Relaxed structures from a DFT study of Ti(NMe2)4 adsorbed on bare bixbyite Y2O3(111)

They can include metastable forms and reference structures, such as a clean host or a free molecule. Learned potentials proposed many of the starting structures, and made any amorphous part.

A slab (C8H24N4O72TiY48), relaxed in r2SCAN+rVV10 with the first 40 atoms held:
157
Lattice="14.9658 0 0 -7.4829 12.9608 0 0 0 32" pbc="T T F"
O -0.028 6.558 5
O -1.793 9.699 5
O 1.81 9.658 5.001
O 3.585 6.307 5.317
O -3.818 6.697 5.316
O 0.222 12.912 5.317
O 9.199 3.11 5.449
O 7.665 6.412 5.45
O 10.955 0.029 5.457
O 5.573 3.434 5.451
O 2.027 3.454 5.459
O 9.457 9.473 5.458
Y 7.277 2.026 5.811
Y 9.565 5.29 5.811
Y 5.596 5.64 5.811
Y -0.003 8.639 5.75
Y -1.866 5.791 5.893
Y 3.393 8.45 5.894
Y -1.538 11.675 5.894
Y 11.103 2.109 6.04
Y 3.754 2.286 6.041
Y 1.62 5.535 6.039
Y 7.582 8.562 6.041
Y -3.504 8.785 6.039
Y 1.873 11.597 6.039
Y 0.318 2.337 6.259
Y -5.621 11.512 6.259
Y 5.294 12.068 6.259
O 1.976 0.774 6.368
O 13.301 1.325 6.368
O 7.161 10.857 6.368
O 5.379 0.816 6.641
O 11.563 4.25 6.64
O 5.496 7.889 6.642
O -0.355 4.382 6.806
O 3.86 10.463 6.805
O -3.515 11.072 6.805
O -1.696 7.598 7.076
O 1.743 7.694 7.076
O -0.058 10.624 7.076
O 7.558 2.284 7.973
O 5.685 5.274 7.979
O 9.216 5.397 7.976
O 11.002 1.9 8.214
O 3.624 2.489 8.214
O 7.819 8.579 8.213
O 0.29 2.115 8.442
O 2.012 5.138 8.365
O -4.047 8.652 8.351
O -5.818 11.653 8.443
O 2.039 12.14 8.358
O 5.501 12.149 8.443
Y 2.135 0.885 8.838
Y 5.578 1.336 8.807
Y 13.136 1.41 8.84
Y 11.019 4.158 8.807
Y 5.85 7.444 8.813
Y 7.164 10.663 8.827
Y 0.008 4.334 9.026
Y 7.487 4.314 9.012
Y -3.755 10.795 9.012
Y 3.719 10.785 9.016
Y 9.111 1.18 9.222
Y 3.951 4.489 9.22
Y 1.848 7.256 9.222
Y 9.393 7.298 9.212
Y -2.127 7.759 9.2
Y 0.289 10.937 9.193
O -0.274 6.54 9.618
O 1.955 9.47 9.575
O -1.713 9.949 9.58
O -2.005 3.507 9.685
O 5.44 9.449 9.707
O -3.445 12.942 9.676
O 7.145 0.086 9.824
O 11.34 6.154 9.814
O 3.975 6.752 9.839
O 5.758 3.228 10.043
O 7.434 6.359 10.03
O 9.288 3.36 10.059
O 13.215 0.931 10.968
O 1.693 1.051 10.969
O 7.513 10.942 10.972
O 0.366 4.265 11.244
O -3.999 10.522 11.227
O 3.658 11.069 11.26
O 9.489 0.722 11.383
O 3.409 4.38 11.391
O 9.581 7.821 11.398
O 0.256 10.754 11.555
O 1.7 7.37 11.687
O -1.98 7.862 11.659
Y -0.294 6.315 11.808
Y 2.098 9.619 11.832
Y -1.887 10.086 11.762
Y 7.391 0.055 12.001
Y -1.619 3.1 11.995
Y 11.228 6.351 11.984
Y 5.624 10.01 11.976
Y -3.985 12.815 11.988
Y 3.849 6.427 12.072
Y 9.011 9.913 12.149
Y 11.561 0.167 12.164
Y 1.87 2.864 12.176
Y 9.383 2.983 12.223
Y 5.423 3.319 12.202
Y 7.717 6.587 12.19
Y 0.013 0.009 12.271
O 5.82 5.498 12.465
O 7.318 2.211 12.584
O -2.02 5.182 12.572
O 9.413 5.191 12.582
O -1.984 12.126 12.565
O 3.825 1.933 12.711
O 11.389 2.308 12.731
O 7.21 8.657 12.733
O 0.024 2.075 13.045
O 3.885 8.617 13.026
O -5.699 11.887 13.032
O 5.715 11.903 13.024
H -0.026 8.1 13.668
H 1.638 5.335 14.104
H 3.913 11.135 14.146
H 2.532 12.286 14.087
N 1.977 10.238 14.201
H 3.005 4.192 14.325
N 3.503 6.241 14.511
H -0.315 6.513 14.472
H -0.116 9.987 14.464
C 2.901 11.315 14.511
H 0.438 11.651 14.541
C -0.041 7.579 14.635
C 2.561 5.15 14.669
Ti 2.988 8.315 14.674
C 0.711 10.61 14.801
H 5.847 8.908 14.894
H 5.114 4.932 14.988
H 5.499 6.644 15.07
H -0.893 7.998 15.199
C 4.711 5.918 15.268
N 1.209 7.729 15.305
H 2.978 11.512 15.591
H 2.265 4.964 15.71
C 5.496 9.248 15.87
H 5.681 10.328 15.938
H 0.726 10.571 15.902
N 4.09 8.946 16.068
H 4.52 5.9 16.352
H 0.676 6.158 16.628
C 1.154 7.148 16.631
H 6.109 8.752 16.637
H 2.156 7.023 17.048
H 0.578 7.779 17.327
C 3.625 9.341 17.38
H 2.539 9.267 17.452
H 3.904 10.381 17.592
H 4.066 8.716 18.17

A slab (C8H24N4O72TiY48), relaxed in r2SCAN+rVV10 with the first 40 atoms held:
157
Lattice="14.9658 0 0 -7.4829 12.9608 0 0 0 32" pbc="T T F"
O -0.028 6.558 5
O -1.793 9.699 5
O 1.81 9.658 5.001
O 3.585 6.307 5.317
O -3.818 6.697 5.316
O 0.222 12.912 5.317
O 9.199 3.11 5.449
O 7.665 6.412 5.45
O 10.955 0.029 5.457
O 5.573 3.434 5.451
O 2.027 3.454 5.459
O 9.457 9.473 5.458
Y 7.277 2.026 5.811
Y 9.565 5.29 5.811
Y 5.596 5.64 5.811
Y -0.003 8.639 5.75
Y -1.866 5.791 5.893
Y 3.393 8.45 5.894
Y -1.538 11.675 5.894
Y 11.103 2.109 6.04
Y 3.754 2.286 6.041
Y 1.62 5.535 6.039
Y 7.582 8.562 6.041
Y -3.504 8.785 6.039
Y 1.873 11.597 6.039
Y 0.318 2.337 6.259
Y -5.621 11.512 6.259
Y 5.294 12.068 6.259
O 1.976 0.774 6.368
O 13.301 1.325 6.368
O 7.161 10.857 6.368
O 5.379 0.816 6.641
O 11.563 4.25 6.64
O 5.496 7.889 6.642
O -0.355 4.382 6.806
O 3.86 10.463 6.805
O -3.515 11.072 6.805
O -1.696 7.598 7.076
O 1.743 7.694 7.076
O -0.058 10.624 7.076
O 7.55 2.285 7.979
O 5.677 5.283 7.976
O 9.202 5.403 7.973
O 10.991 1.894 8.213
O 3.62 2.482 8.213
O 7.812 8.579 8.214
O 0.293 2.096 8.444
O 2.006 5.131 8.351
O -4.058 8.657 8.358
O -5.796 11.651 8.443
O 2.021 12.135 8.365
O 5.499 12.154 8.442
Y 2.142 0.873 8.827
Y 5.587 1.345 8.813
Y 13.125 1.407 8.838
Y 11.013 4.163 8.806
Y 5.848 7.464 8.808
Y 7.17 10.672 8.84
Y 0.005 4.312 9.012
Y 7.479 4.327 9.012
Y -3.723 10.789 9.017
Y 3.719 10.802 9.026
Y 9.096 1.178 9.223
Y 3.942 4.487 9.211
Y 1.819 7.24 9.2
Y 9.381 7.301 9.221
Y -2.141 7.743 9.193
Y 0.267 10.935 9.222
O -0.283 6.504 9.581
O 1.949 9.455 9.619
O -1.702 9.919 9.575
O -2.009 3.507 9.676
O 5.441 9.471 9.686
O -3.427 12.948 9.707
O 7.123 0.067 9.842
O 11.311 6.144 9.823
O 3.959 6.745 9.815
O 5.734 3.26 10.029
O 9.285 3.373 10.042
O 7.405 6.363 10.059
O 13.202 0.94 10.969
O 1.726 1.035 10.972
O 7.545 10.98 10.968
O 0.362 4.238 11.228
O 3.6 11.147 11.245
O -3.94 10.592 11.259
O 9.461 0.762 11.395
O 3.395 4.387 11.397
O 9.588 7.856 11.381
O -1.966 7.806 11.553
O 1.657 7.317 11.661
O 0.244 10.752 11.69
Y -0.316 6.285 11.762
Y 2.154 9.551 11.81
Y -1.903 9.969 11.832
Y -1.629 3.103 11.988
Y 11.215 6.374 12
Y 3.844 6.549 11.985
Y 5.6 10.01 11.995
Y -4.006 12.826 11.975
Y 7.466 0.12 12.076
Y 1.869 2.848 12.148
Y 11.544 0.189 12.177
Y 9.373 3.038 12.201
Y 5.394 3.39 12.189
Y 7.683 6.634 12.223
Y 9.034 9.928 12.163
Y 14.945 0.006 12.271
O 7.289 2.295 12.457
O -2.034 5.18 12.565
O 9.385 5.232 12.584
O 5.756 5.557 12.581
O 3.998 8.621 12.572
O 3.857 1.916 12.733
O 11.373 2.347 12.711
O 7.265 8.71 12.73
O 0.031 2.082 13.033
O 5.667 11.945 13.046
O -5.689 11.957 13.024
O -1.94 12.018 13.022
H 0.489 8.922 13.686
H -4.414 8.976 14.063
H -4.131 10.753 14.139
N -2.371 9.546 14.198
H 2.016 11.779 14.197
H 9.759 0.588 14.34
H -2.798 7.5 14.537
H -1.086 7.875 14.456
H 1.998 9.499 14.488
C -3.771 9.787 14.499
N 0.263 12.912 14.531
C 0.943 9.182 14.651
Ti -1.242 11.403 14.68
C 1.684 12.688 14.716
C -2.043 8.267 14.796
H 4.241 0.582 14.903
H 6.342 1.446 15.031
H 8.003 2.016 14.985
H 1.025 8.239 15.221
C 7.369 1.159 15.26
N 0.17 10.179 15.317
H -3.989 9.744 15.578
H 1.983 12.58 15.768
C 4.126 0.095 15.873
H -2.013 8.299 15.897
H -4.376 12.649 15.929
N -2.366 12.013 16.068
H 7.454 1.021 16.35
H 4.222 0.87 16.648
C 0.703 10.443 16.639
H 1.797 10.557 16.627
H 0.284 11.363 17.055
H 0.474 9.625 17.34
H -1.839 10.508 17.438
C -2.471 11.395 17.371
H -3.506 11.084 17.569
H -2.18 12.089 18.172

A slab (C8H24N4O72TiY48), relaxed in r2SCAN+rVV10 with the first 40 atoms held:
157
Lattice="14.9658 0 0 -7.4829 12.9608 0 0 0 32" pbc="T T F"
O -0.028 6.558 5
O -1.793 9.699 5
O 1.81 9.658 5.001
O 3.585 6.307 5.317
O -3.818 6.697 5.316
O 0.222 12.912 5.317
O 9.199 3.11 5.449
O 7.665 6.412 5.45
O 10.955 0.029 5.457
O 5.573 3.434 5.451
O 2.027 3.454 5.459
O 9.457 9.473 5.458
Y 7.277 2.026 5.811
Y 9.565 5.29 5.811
Y 5.596 5.64 5.811
Y -0.003 8.639 5.75
Y -1.866 5.791 5.893
Y 3.393 8.45 5.894
Y -1.538 11.675 5.894
Y 11.103 2.109 6.04
Y 3.754 2.286 6.041
Y 1.62 5.535 6.039
Y 7.582 8.562 6.041
Y -3.504 8.785 6.039
Y 1.873 11.597 6.039
Y 0.318 2.337 6.259
Y -5.621 11.512 6.259
Y 5.294 12.068 6.259
O 1.976 0.774 6.368
O 13.301 1.325 6.368
O 7.161 10.857 6.368
O 5.379 0.816 6.641
O 11.563 4.25 6.64
O 5.496 7.889 6.642
O -0.355 4.382 6.806
O 3.86 10.463 6.805
O -3.515 11.072 6.805
O -1.696 7.598 7.076
O 1.743 7.694 7.076
O -0.058 10.624 7.076
O 7.553 2.286 7.978
O 5.676 5.28 7.978
O 9.201 5.399 7.974
O 10.993 1.895 8.215
O 3.624 2.483 8.216
O 7.812 8.577 8.214
O 0.294 2.107 8.444
O 2.004 5.131 8.356
O -4.062 8.656 8.357
O -5.798 11.651 8.441
O 2.03 12.135 8.361
O 5.506 12.158 8.441
Y 2.141 0.871 8.831
Y 5.587 1.337 8.814
Y 13.131 1.411 8.837
Y 11.006 4.156 8.808
Y 5.846 7.464 8.809
Y 7.173 10.672 8.838
Y -0.005 4.323 9.013
Y 7.479 4.323 9.011
Y -3.727 10.792 9.021
Y 3.729 10.802 9.019
Y 9.097 1.174 9.226
Y 3.944 4.485 9.215
Y 1.82 7.238 9.199
Y 9.378 7.298 9.218
Y -2.146 7.757 9.197
Y 0.278 10.929 9.214
O -0.289 6.521 9.59
O 1.977 9.447 9.603
O -1.704 9.927 9.567
O -2.015 3.51 9.681
O 5.448 9.47 9.687
O -3.43 12.947 9.704
O 7.136 0.065 9.826
O 11.313 6.142 9.816
O 3.958 6.748 9.819
O 5.75 3.249 10.046
O 9.274 3.366 10.06
O 7.402 6.36 10.057
O 13.217 0.948 10.97
O 1.699 1.019 10.967
O 7.549 10.978 10.97
O 0.344 4.256 11.229
O 3.615 11.151 11.233
O -3.949 10.574 11.257
O 9.464 0.762 11.402
O 3.392 4.397 11.39
O 9.581 7.839 11.385
O -1.995 7.83 11.589
O 0.259 10.725 11.599
O 1.648 7.33 11.681
Y -0.328 6.308 11.771
Y 2.166 9.558 11.787
Y -1.872 10.025 11.824
Y -1.628 3.111 11.997
Y 11.201 6.355 11.984
Y 3.843 6.548 11.99
Y 5.603 10.008 11.997
Y -3.99 12.819 11.995
Y 7.449 0.075 12.061
Y 1.857 2.851 12.117
Y 9.031 9.923 12.15
Y 11.562 0.194 12.155
Y 9.36 3.01 12.225
Y 5.395 3.374 12.197
Y 7.679 6.624 12.222
Y 14.96 0.002 12.282
O 7.278 2.244 12.591
O -2.036 5.191 12.586
O 9.375 5.215 12.588
O 5.752 5.546 12.585
O 3.998 8.625 12.575
O 3.82 1.938 12.684
O 11.373 2.343 12.723
O 7.265 8.701 12.732
O -1.955 12.09 12.851
O 0.033 2.083 13.036
O 5.669 11.946 13.043
O -5.681 11.92 13.057
H 2.252 11.411 13.822
H -3.917 8.76 13.96
H 0.892 10.296 14.122
H -1.837 7.617 14.286
N -2.046 9.715 14.292
H -4.016 10.52 14.253
N 0.415 12.336 14.389
C -3.479 9.606 14.539
C 1.358 11.231 14.459
H -0.339 8.507 14.586
H 5.829 1.495 14.773
C -1.416 8.503 14.788
Ti -1.548 11.68 14.826
H 9.448 0.732 14.902
H 7.815 1.353 15.128
H 4.158 1.931 15.059
C 8.427 0.457 15.219
C 4.981 1.318 15.443
H -4.977 12.906 15.435
N -2.868 12.88 15.445
H 1.746 11.064 15.469
H -3.708 9.394 15.594
H -1.553 8.362 15.867
C -4.139 12.622 16.084
H 8.483 0.17 16.279
H 0.314 9.597 16.309
H -4.245 11.562 16.323
H 5.255 1.665 16.452
N -1.035 11.19 16.691
H 3.261 0.22 17.027
C -0.082 10.188 17.13
H 0.775 10.65 17.648
H -2.142 12.709 17.652
H -0.537 9.492 17.852
C -1.455 11.902 17.885
H -0.59 12.332 18.415
H -1.948 11.225 18.601

A slab (C8H24N4O72TiY48), relaxed in r2SCAN+rVV10 with the first 40 atoms held:
157
Lattice="14.9658 0 0 -7.4829 12.9608 0 0 0 32" pbc="T T F"
O -0.028 6.558 5
O -1.793 9.699 5
O 1.81 9.658 5.001
O 3.585 6.307 5.317
O -3.818 6.697 5.316
O 0.222 12.912 5.317
O 9.199 3.11 5.449
O 7.665 6.412 5.45
O 10.955 0.029 5.457
O 5.573 3.434 5.451
O 2.027 3.454 5.459
O 9.457 9.473 5.458
Y 7.277 2.026 5.811
Y 9.565 5.29 5.811
Y 5.596 5.64 5.811
Y -0.003 8.639 5.75
Y -1.866 5.791 5.893
Y 3.393 8.45 5.894
Y -1.538 11.675 5.894
Y 11.103 2.109 6.04
Y 3.754 2.286 6.041
Y 1.62 5.535 6.039
Y 7.582 8.562 6.041
Y -3.504 8.785 6.039
Y 1.873 11.597 6.039
Y 0.318 2.337 6.259
Y -5.621 11.512 6.259
Y 5.294 12.068 6.259
O 1.976 0.774 6.368
O 13.301 1.325 6.368
O 7.161 10.857 6.368
O 5.379 0.816 6.641
O 11.563 4.25 6.64
O 5.496 7.889 6.642
O -0.355 4.382 6.806
O 3.86 10.463 6.805
O -3.515 11.072 6.805
O -1.696 7.598 7.076
O 1.743 7.694 7.076
O -0.058 10.624 7.076
O 7.551 2.265 7.973
O 5.66 5.265 7.968
O 9.197 5.366 7.962
O 11.002 1.899 8.214
O 3.621 2.478 8.214
O 7.804 8.584 8.209
O -4.053 8.666 8.343
O 0.291 2.109 8.445
O 2.004 5.125 8.356
O -5.8 11.662 8.44
O 2.04 12.126 8.364
O 5.525 12.148 8.452
Y 2.129 0.876 8.82
Y 5.585 1.334 8.8
Y 13.127 1.409 8.828
Y 11.013 4.191 8.831
Y 5.841 7.459 8.803
Y 7.206 10.667 8.903
Y -0.009 4.328 9.012
Y 7.471 4.306 8.996
Y -3.755 10.784 9.02
Y 3.75 10.8 9.024
Y 9.12 1.181 9.215
Y 3.943 4.476 9.217
Y 1.819 7.227 9.199
Y 9.377 7.277 9.164
Y -2.153 7.755 9.212
Y 0.3 10.922 9.202
O -0.29 6.521 9.575
O 1.977 9.444 9.605
O -1.707 9.977 9.608
O -2.014 3.5 9.68
O 5.468 9.47 9.713
O -3.443 12.953 9.679
O 7.15 0.063 9.815
O 11.319 6.186 9.839
O 3.957 6.738 9.823
O 9.274 3.358 10.043
O 7.365 6.32 10.008
O 5.743 3.224 10.051
O 13.206 0.918 10.963
O 1.684 0.981 10.98
O 7.619 10.971 11.059
O 0.33 4.266 11.228
O 9.452 7.815 11.245
O 3.632 11.133 11.245
O -4.01 10.584 11.262
O 9.477 0.752 11.383
O 3.377 4.367 11.385
O -1.937 7.885 11.57
O 1.654 7.314 11.67
O 0.314 10.741 11.694
Y -0.351 6.319 11.763
Y 2.189 9.529 11.783
Y -1.873 10.085 11.806
Y -3.952 12.822 11.911
Y 7.406 0.083 11.98
Y -1.68 3.159 11.976
Y 3.835 6.522 11.991
Y 5.636 9.989 12.007
Y 1.824 2.846 12.119
Y 11.163 6.56 12.129
Y 14.906 0.006 12.238
Y 11.552 0.188 12.156
Y 9.366 3.034 12.211
Y 5.38 3.337 12.21
Y 7.648 6.568 12.164
Y 9.143 9.704 12.285
O 9.368 5.227 12.542
O -1.982 12.18 12.521
O 7.294 2.235 12.58
O -2.082 5.241 12.57
O 5.731 5.496 12.578
O 4.017 8.601 12.578
O 3.775 1.921 12.725
O 11.363 2.329 12.73
O 7.242 8.631 12.73
O -0.036 2.089 12.963
O 5.678 11.945 13.071
O -5.644 11.925 13.363
N -4.307 8.472 13.803
H -3.115 10.23 13.932
H -2.191 8.701 14.205
C -3.177 9.207 14.341
H 9.218 7.11 14.548
H 4.259 0.855 14.654
C 10.171 7.565 14.837
H 7.494 9.475 14.758
H 1.02 2.853 15.068
H 10.859 6.723 15.062
Ti -5.624 12.159 15.221
H -1.938 12.754 15.211
H 13.976 1.614 15.31
H 2.605 2.082 15.345
H -3.262 9.38 15.421
C 4.608 0.28 15.517
N 0.934 0.831 15.608
C 1.569 2.124 15.689
H 9.998 8.081 15.795
C 7.427 9.774 15.805
H 6.532 12.894 15.859
C -0.469 0.906 15.969
H 6.389 10.09 15.993
N -3.85 12.263 15.953
N 8.355 10.828 16.137
H 4.845 0.991 16.326
H 7.614 8.881 16.419
H 1.571 2.511 16.72
H -2.385 11.032 16.833
H -0.596 1.249 17.008
C -3.347 11.508 17.078
H -4.042 10.72 17.37
C 8.292 11.174 17.547
H 7.264 11.422 17.847
H -6.047 12.043 17.773
H -3.168 12.154 17.952
H 8.636 10.341 18.177
